Relaxed surfaces of Ni5Si (P4/mmm)

Miller indices refer to the conventional cell with roughly a = 3.5 Å, c = 10.3 Å. A slab's termination, or an adsorbate's site, needn't be the most stable one. Unless it was free, the lattice is the bulk crystal's, which may come from another functional.

A (113) slab (60 Ni and 12 Si atoms, net moment 26.7 μB), relaxed in r2SCAN:
72
Lattice="4.9234 0 0 2.4617 12.7255 0 0 0 24.0192" pbc="T T F"
Ni 1.24 2.081 6.999
Ni 3.683 2.081 6.999
Ni 2.462 4.221 7.01
Ni 4.923 4.205 6.986
Ni 3.698 6.362 7.03
Ni 6.149 6.362 7.03
Si 2.462 8.485 7.031
Ni 4.923 8.452 7.04
Ni 2.462 12.688 6.999
Si 4.923 12.659 7.027
Ni 3.677 10.589 7.053
Ni 6.169 10.589 7.053
Ni 1.232 0.636 8.998
Ni 3.692 0.636 8.998
Ni 2.462 2.781 8.96
Ni 4.923 2.791 8.981
Ni 1.233 4.936 8.999
Ni 3.691 4.936 8.999
Ni 2.462 7.046 9.025
Si 4.923 7.024 8.99
Ni 3.697 9.151 9.027
Ni 6.149 9.151 9.027
Ni 4.923 11.243 9.038
Si 2.462 11.285 9.007
Ni 2.462 1.369 10.991
Ni 4.923 1.369 11.008
Ni 1.232 3.488 10.993
Ni 3.691 3.488 10.993
Si 2.462 5.59 10.995
Ni 4.923 5.616 10.996
Ni 3.694 7.727 11.016
Ni 6.152 7.727 11.016
Ni 2.462 9.842 11.011
Si 4.923 9.854 11.048
Ni 3.684 11.959 11.009
Ni 6.163 11.959 11.009
Ni 1.239 2.063 13.01
Ni 3.684 2.063 13.01
Ni 2.462 4.18 13.008
Si 4.923 4.168 12.971
Ni 1.229 6.295 13.003
Ni 3.694 6.295 13.003
Si 2.462 8.432 13.024
Ni 4.923 8.406 13.023
Ni 3.691 10.534 13.027
Ni 6.156 10.534 13.027
Ni 2.462 12.653 13.028
Ni 4.923 12.653 13.011
Ni 1.23 0.661 15.022
Ni 3.694 0.661 15.022
Si 2.462 2.737 15.012
Ni 4.923 2.779 14.982
Ni 1.226 4.871 14.992
Ni 3.697 4.871 14.992
Ni 2.462 6.976 14.994
Si 4.923 6.998 15.029
Ni 3.691 9.086 15.021
Ni 6.156 9.086 15.021
Ni 4.923 11.231 15.038
Ni 2.462 11.241 15.059
Ni 2.462 1.334 17.02
Si 4.923 1.363 16.992
Ni 1.246 3.433 16.966
Ni 3.677 3.433 16.966
Si 2.462 5.537 16.989
Ni 4.923 5.57 16.979
Ni 3.698 7.66 16.989
Ni 6.149 7.66 16.989
Ni 2.462 9.801 17.009
Ni 4.923 9.817 17.033
Ni 3.683 11.941 17.02
Ni 6.164 11.941 17.02

A (112) slab (50 Ni and 10 Si atoms, net moment 22.1 μB), relaxed in r2SCAN with the first 24 atoms held:
60
Lattice="4.9234 0 0 0 11.4734 0 0 0 24.7328" pbc="T T F"
Ni 1.231 7.776 10.325
Ni 3.693 7.776 10.325
Si 0 5.681 10.693
Ni 2.462 5.699 10.701
Ni 1.231 3.612 11.072
Ni 3.693 3.612 11.072
Ni 0 1.511 11.437
Ni 2.462 1.511 11.437
Ni 1.231 10.884 11.802
Ni 3.693 10.884 11.802
Si 0 8.815 12.181
Ni 2.462 8.797 12.173
Ni 1.231 6.72 12.549
Ni 3.693 6.72 12.549
Ni 0 4.643 12.925
Si 2.462 4.625 12.916
Ni 1.231 2.555 13.296
Ni 3.693 2.555 13.296
Ni 0 0.455 13.661
Ni 2.462 0.455 13.661
Ni 1.231 9.828 14.025
Ni 3.693 9.828 14.025
Ni 0 7.74 14.396
Si 2.462 7.758 14.405
Ni 2.462 3.518 7.1
Ni 0 3.568 7.086
Ni 1.215 1.485 7.39
Ni 3.709 1.485 7.39
Ni 2.462 10.897 7.74
Si 0 10.87 7.772
Ni 1.248 8.85 8.14
Ni 3.676 8.85 8.14
Ni 0 6.765 8.475
Si 2.462 6.787 8.476
Ni 1.245 4.747 8.8
Ni 3.678 4.747 8.8
Ni 0 2.589 9.189
Ni 2.462 2.578 9.228
Ni 1.229 0.45 9.595
Ni 3.695 0.45 9.595
Ni 0 9.84 9.979
Si 2.462 9.879 9.952
Ni 1.236 5.666 14.759
Ni 3.687 5.666 14.759
Si 0 3.568 15.129
Ni 2.462 3.597 15.127
Ni 1.24 1.493 15.488
Ni 3.683 1.493 15.488
Ni 0 10.841 15.914
Ni 2.462 10.802 15.95
Ni 1.233 8.739 16.246
Ni 3.69 8.739 16.246
Si 0 6.672 16.611
Ni 2.462 6.697 16.592
Ni 1.214 4.608 16.948
Ni 3.709 4.608 16.948
Ni 0 2.561 17.33
Si 2.462 2.596 17.328
Ni 1.263 0.554 17.627
Ni 3.66 0.554 17.627

A (001) slab (10 Ni and 2 Si atoms, net moment 4.1 μB), relaxed in r2SCAN with the first 4 atoms held:
12
Lattice="3.4814 0 0 0 3.4814 0 0 0 22.6369" pbc="T T F"
Ni 1.741 1.741 10.439
Si 0 0 10.459
Ni 1.741 0 12.166
Ni 0 1.741 12.166
Ni 1.741 1.741 6.924
Si 0 0 7.125
Ni 1.741 0 8.701
Ni 0 1.741 8.701
Ni 1.741 1.741 13.908
Ni 0 0 13.953
Ni 1.741 0 15.593
Ni 0 1.741 15.593

A (100) slab (30 Ni and 6 Si atoms, net moment 12.1 μB), relaxed in r2SCAN with the first 12 atoms held:
36
Lattice="3.4814 0 0 0 10.3633 0 0 0 22.6834" pbc="T T F"
Ni 1.741 0 10.471
Si 0 1.735 10.471
Ni 1.741 3.441 10.471
Ni 0 5.182 10.471
Ni 1.741 6.922 10.471
Si 0 8.629 10.471
Ni 0 0 12.212
Ni 1.741 1.714 12.212
Ni 0 3.441 12.212
Ni 1.741 5.182 12.212
Ni 0 6.922 12.212
Ni 1.741 8.649 12.212
Ni 1.741 0 6.952
Ni 1.741 3.329 6.985
Ni 0 5.182 7.002
Ni 1.741 7.035 6.985
Si 0 1.75 7.105
Si 0 8.613 7.105
Ni 0 0 8.718
Ni 0 3.451 8.721
Ni 1.741 5.182 8.67
Ni 0 6.913 8.721
Ni 1.741 1.698 8.756
Ni 1.741 8.665 8.756
Ni 1.741 0 13.925
Ni 1.741 3.455 13.948
Ni 1.741 6.908 13.948
Si 0 1.747 13.964
Ni 0 5.182 13.988
Si 0 8.617 13.964
Ni 0 0 15.559
Ni 1.741 1.719 15.6
Ni 0 3.436 15.616
Ni 1.741 5.182 15.635
Ni 0 6.927 15.616
Ni 1.741 8.644 15.6
